Relaxed structures: CdS0.8125Se0.1875/CdS0.4375Se0.5625 on Hg0.6875Zn0.3125Se(001)

Each layer is strained to the substrate's lattice, and an alloy is one quasirandom cell.

A superlattice of the two layers (Cd48S29Se19), relaxed in r2SCAN:
96
Lattice="8.4867 0 0 0 8.4867 0 0 0 35.3055" pbc="T T T"
Cd 8.486 0.051 0.743
Cd 0.008 4.191 0.724
Cd 4.245 0.005 0.824
Cd 4.237 4.238 0.805
S 2.099 0.024 2.196
S 6.388 0.024 2.194
S 2.099 4.219 2.19
S 6.388 4.219 2.171
Cd 2.125 2.123 3.639
Cd 6.362 2.126 3.634
Cd 2.063 6.363 3.562
Cd 6.424 6.36 3.557
S 8.485 2.123 5.041
Se 4.245 6.363 5.043
S 8.485 6.363 5.039
S 4.245 2.123 5.059
Cd -0.001 0.001 6.443
Cd 0 4.242 6.445
Cd 4.244 0.052 6.538
Cd 4.244 4.191 6.54
S 2.09 0.006 7.902
S 6.397 0.006 7.903
S 2.09 4.236 7.902
S 6.397 4.236 7.903
Cd 2.055 2.122 9.321
Cd 6.433 2.122 9.32
Cd 2.062 6.364 9.308
Cd 6.426 6.365 9.307
S -0.001 2.125 10.807
Se 4.245 2.124 10.793
S -0.001 6.363 10.803
Se 4.245 6.362 10.792
Cd 0 0.004 12.214
Cd 8.483 4.241 12.224
Cd 4.244 8.485 12.343
Cd 4.248 4.245 12.353
S 2.084 0.012 13.686
S 6.403 0.012 13.687
S 2.084 4.233 13.693
S 6.403 4.232 13.711
Cd 2.107 2.12 15.119
Cd 6.381 2.11 15.132
Cd 2.06 6.368 15.075
Cd 6.429 6.377 15.086
S 4.238 2.104 16.523
S 0.006 2.106 16.556
S 0.007 6.382 16.567
Se 4.239 6.381 16.559
Cd 8.483 4.241 17.94
Cd 0.048 0.004 17.999
Cd 4.248 4.17 18.001
Cd 4.193 0.072 18.06
S 2.101 0.026 19.508
Se 6.383 0.024 19.537
Se 2.102 4.22 19.519
Se 6.385 4.218 19.542
Cd 2.06 2.062 21.036
Cd 2.121 6.427 20.962
Cd 6.43 2.118 21.139
Cd 6.364 6.366 21.066
S 0.038 2.113 22.578
Se 4.21 2.114 22.573
Se 0.036 6.371 22.579
Se 4.206 6.372 22.578
Cd 4.178 0.002 24.145
Cd 0.063 0.061 24.074
Cd 0.068 4.18 24.059
Cd 4.173 4.24 24.132
S 2.097 0.021 25.6
Se 6.386 0.022 25.583
S 2.097 4.222 25.597
Se 6.387 4.222 25.582
Cd 2.117 2.122 27.049
Cd 2.061 6.364 26.98
Cd 6.429 6.37 27.107
Cd 6.366 2.117 27.175
S 0.037 2.11 28.528
S 4.204 2.107 28.52
S 0.042 6.38 28.533
Se 4.206 6.379 28.53
Cd 0.016 4.244 29.917
Cd 0.065 0.004 29.971
Cd 4.175 0.066 30.041
Cd 4.23 4.178 29.987
S 2.098 0.029 31.511
Se 6.385 0.026 31.486
Se 2.099 4.22 31.526
Se 6.388 4.217 31.493
Cd 2.055 2.062 33.046
Cd 2.131 6.43 32.96
Cd 6.355 6.368 33.013
Cd 6.431 2.118 33.097
Se 4.23 2.113 34.549
Se 0.014 6.374 34.545
S 0.013 2.111 34.564
Se 4.228 6.374 34.56
